Relaxed point defects in Na2Zn3Sn2S8 (P-4)

Each is one defect in a periodic cell, named by the atoms that it adds and removes. Nearby atoms may have rearranged, and its site needn't be the most stable one. Unless it was free, the lattice is the bulk crystal's, which may come from another functional.

One Na vacancy (Na15S64Sn16Zn24, charge -1), relaxed in r2SCAN:
119
Lattice="-10.86 -10.86 0 10.86 -10.86 0 0 -10.86 12.01" pbc="T T T"
Na -2.579 -19.147 0.012
Na -5.419 -16.293 0.003
Na -2.72 -13.587 0.009
Na -8.273 -13.437 0.011
Na -5.454 -10.863 0.003
Na 0.01 -10.861 0.001
Na 5.457 -10.859 0.004
Na 2.723 -8.152 0.012
S 1.234 -20.433 1.913
S -1.311 -17.675 1.932
S 4.07 -17.697 1.872
S -4.109 -14.913 1.926
S 1.321 -14.911 1.904
S 6.789 -14.878 1.876
S -6.759 -12.231 1.933
S -1.322 -12.236 1.918
S 4.104 -12.236 1.903
S 9.626 -12.147 1.913
S -4.106 -9.478 1.903
S 1.322 -9.483 1.922
S 6.76 -9.487 1.933
S -1.32 -6.801 1.906
S 4.11 -6.806 1.924
S 1.312 -4.042 1.933
Zn -0.027 -24.393 3.334
Sn -2.678 -21.742 3.309
Sn 2.676 -21.701 3.31
Zn -5.418 -19.01 3.337
Zn 0.025 -19.05 3.332
Zn 5.407 -19.005 3.314
Sn -8.147 -16.276 3.312
Sn -2.712 -16.304 3.314
Sn 2.714 -16.305 3.296
Sn 8.143 -16.274 3.299
Zn -5.441 -13.57 3.336
Zn -0.001 -13.585 3.335
Zn 5.445 -13.574 3.315
Sn -2.724 -10.856 3.314
Sn 2.722 -10.863 3.317
Zn 0 -8.133 3.333
S 4.135 -20.373 4.742
S 1.307 -17.634 4.74
S 6.715 -17.624 4.715
S -1.297 -14.957 4.744
S 4.144 -14.962 4.716
S 9.554 -14.95 4.745
S -4.128 -12.21 4.743
S 1.306 -12.216 4.736
S 6.723 -12.21 4.741
S -1.303 -9.508 4.735
S 4.135 -9.517 4.746
S 1.303 -6.769 4.74
S 1.303 -23.065 4.771
S -1.302 -20.379 4.77
S -4.142 -17.623 4.753
S -6.714 -14.961 4.754
Zn -8.143 -19.001 6.007
Zn -2.72 -19.007 6.001
Zn 2.734 -18.993 6.01
Zn 8.134 -18.988 5.998
Zn -8.137 -13.575 6
Zn -2.713 -13.585 6.01
Zn 2.727 -13.595 5.999
Zn 8.125 -13.587 6.01
S -1.347 -12.164 7.242
S 1.34 -9.555 7.236
S 1.344 -25.851 7.263
S -1.359 -23.024 7.275
S 4.091 -23.019 7.27
S -4.096 -20.422 7.266
S 1.351 -20.413 7.273
S 6.77 -20.414 7.265
S -6.765 -17.577 7.26
S -1.349 -17.59 7.268
S 4.095 -17.575 7.3
S 9.506 -17.583 7.269
S -4.104 -15.004 7.256
S 1.346 -14.996 7.267
S 6.755 -15.003 7.293
S 4.083 -12.165 7.27
Sn -0.004 -24.441 8.694
Zn -2.727 -21.717 8.677
Zn 2.724 -21.718 8.675
Sn -5.444 -19.007 8.698
Sn 0.002 -18.996 8.698
Sn 5.446 -19.004 8.714
Zn -8.151 -16.297 8.674
Zn -2.712 -16.276 8.673
Zn 2.711 -16.269 8.699
Zn 8.139 -16.306 8.694
Sn -5.417 -13.571 8.699
Sn 5.411 -13.573 8.715
Sn 0.02 -13.537 8.701
Zn 2.667 -10.882 8.677
Zn -2.674 -10.832 8.677
Sn -0.021 -8.179 8.699
S 1.373 -28.478 10.078
S -1.38 -25.827 10.104
S 4.055 -25.83 10.088
S -4.052 -23.042 10.107
S 1.378 -23.042 10.09
S 6.818 -23.032 10.081
S 9.574 -20.485 10.096
S -6.817 -20.408 10.078
S -1.378 -20.398 10.094
S 4.055 -20.401 10.105
S 6.844 -17.653 10.139
S -4.051 -17.611 10.085
S 1.381 -17.616 10.112
S -1.373 -14.961 10.077
S 4.021 -14.932 10.139
S 1.288 -12.094 10.098
Na 0.001 -27.174 12.009
Na 2.718 -24.437 11.997
Na -8.282 -19.135 11.998
Na -2.715 -18.992 12.003
Na -5.419 -16.29 12.008
Na 0.001 -16.263 12.009
Na -2.575 -13.45 12
